Relaxed point defects in CdGeAg2Se4 (P-42m)

Each is one defect in a periodic cell, named by the atoms that it adds and removes. Nearby atoms may have rearranged, and its site needn't be the most stable one. Unless it was free, the lattice is the bulk crystal's, which may come from another functional.

One Ge vacancy (Ag12Cd6Ge5Se24), relaxed in r2SCAN+rVV10:
47
Lattice="5.8211 -5.8211 6.1453 11.6422 -11.6422 0 29.1055 -11.6422 0" pbc="T T T"
Cd 23.255 -11.679 0.079
Cd 5.85 -5.784 0.079
Se 13.341 -9.956 1.182
Se 15.765 -7.508 1.182
Se 30.621 -15.897 1.343
Se 27.59 -13.209 1.343
Se 36.539 -21.726 1.443
Se 33.314 -19.022 1.443
Se 24.944 -15.986 1.425
Se 15.803 -13.119 1.425
Se 18.918 -10.001 1.433
Se 10.187 -7.462 1.433
Se 21.68 -13.249 1.53
Se 7.425 -4.215 1.53
Ag 28.964 -20.048 2.955
Ag 26.524 -17.594 2.963
Ag 14.224 -11.512 2.963
Ag 11.784 -9.058 2.955
Ag 37.874 -23.363 3.086
Ag 34.927 -20.374 3.1
Ag 31.979 -17.385 3.086
Ag 23.196 -14.968 3.066
Ag 29.105 -14.553 3.075
Ag 17.552 -14.137 3.066
Ag 19.963 -11.734 3.068
Ag 9.143 -5.729 3.068
Se 33.272 -21.787 4.57
Se 24.88 -19.061 4.637
Se 15.966 -15.795 4.588
Se 24.782 -13.311 4.588
Se 15.868 -10.045 4.637
Se 7.475 -7.319 4.57
Se 30.649 -19.024 4.693
Se 27.534 -15.92 4.718
Se 13.213 -13.186 4.718
Se 10.099 -10.081 4.693
Se 21.602 -15.781 4.854
Se 19.146 -13.325 4.854
Cd 23.24 -17.433 5.961
Cd 17.508 -11.673 5.961
Cd 34.841 -23.368 6.126
Ge 26.195 -20.374 6.138
Ge 32.036 -20.401 6.093
Cd 17.549 -17.379 6.126
Ge 14.592 -14.562 6.12
Ge 26.156 -14.543 6.12
Ge 8.711 -8.704 6.093
